Monoclinic Zr2TaNbO8F2 from first principles

Zr2TaNbO8F2 was derived from ZrNbO4F (P2221; itself a constructed crystal) by replacing 50% of the Nb by Ta in an ordered pattern.

Method
HSE06: hybrid DFT (our DFT code), gave the structure
r2SCAN: meta-GGA DFT (our DFT code), relaxed for itself
SevenNet-l3i5: machine-learned potential, relaxed for itself

Computing times, on virtual CPUs of a shared AMD EPYC server
Method | k-points | One run
HSE06 (our DFT code) | 6×4×3 | 85 s on 2 CPUs
r2SCAN (our DFT code) | 6×4×3 | 63 s on 1 CPU
r2SCAN+rVV10 (VASP) | 6×4×3 | not given
TM (VASP) | 6×4×3 | not given
DD-r2SCANH (our DFT code) | 3×2×2 | 69 s on 1 CPU
HSE06+BSE (VASP) | 6×4×3 | not given
SevenNet-l3i5 | n/a | under 1 s on 1 CPU
One run is the wall time to compute the 14-atom cell from scratch, at fixed geometry with those k-points, plus any analysis of its bands, orbitals and charges, which differs between methods. One run of DD-r2SCANH (our DFT code) leaves out the run for its permittivity. The time of a method with +BSE in its name includes its semilocal bands and screening, but not the run whose gap it borrows.

Structure
The crystal is monoclinic (P2). Its primitive cell in POSCAR format:
Zr2TaNbO8F2
1.0
4.1225 0 0
0 6.1987 0.0033
0 0.0039 7.2471
O F Zr Ta Nb
8 2 2 1 1
Direct
0.4836 0 0
0.5135 0 0.5
0.9991 0.1115 0.2503
0.9991 0.8885 0.7497
0.013 0.3092 0.5553
0.9867 0.6902 0.056
0.013 0.6908 0.4447
0.9867 0.3098 0.944
0.4996 0.4383 0.2512
0.4996 0.5617 0.7488
0.9995 0.4566 0.2505
0.9995 0.5434 0.7495
0.9164 0 0
0.0907 0 0.5

Zr has 2 F at 2.06 and 5 O at 2.02 to 2.40 Å; Ta has 6 O at 1.78 to 2.34 Å; Nb has 5 O at 1.74 to 1.98 Å.

Stability
At 0 K, HSE06 finds no imaginary vibration at the zone centre.

Properties
Property | HSE06 | r2SCAN | SevenNet-l3i5
Band gap (eV) | 4.83 | 3.67 | n/a
Formation energy (eV/atom) | −3.252 | −3.386 | −3.045
Volume per atom (Å³) | 13.23 | 13.29 | 13.84
Bulk modulus (GPa) | n/a | n/a | 137
Shear modulus (GPa) | n/a | n/a | 57
Debye temperature from elasticity (K) | n/a | n/a | 453

In HSE06 the gap is indirect. Excitons were added by the Bethe-Salpeter equation (HSE06+BSE, in VASP), on PBEsol bands moved rigidly to the gap of HSE06. In tests, such excitons' binding energies lay up to 35% above those of published calculations. The ions are held still. In a polar crystal their screening weakens the real binding, at times severalfold if it is well under 1 eV. The equation's k-mesh and limited bands can put its refractive index 5% off, or 10% near the absorption edge. HSE06's gap is often 1 to 3 eV too narrow in a wide-gap crystal, and about 1 eV in a thin film, which puts the excitons too low by as much, and an index up to 15% too high. In HSE06+BSE, the lowest direct exciton's binding energy is 0.95 eV and the mean refractive index at 589 nm is 2.16. The binding energy counts from the smallest direct gap, and that exciton is dark or weak.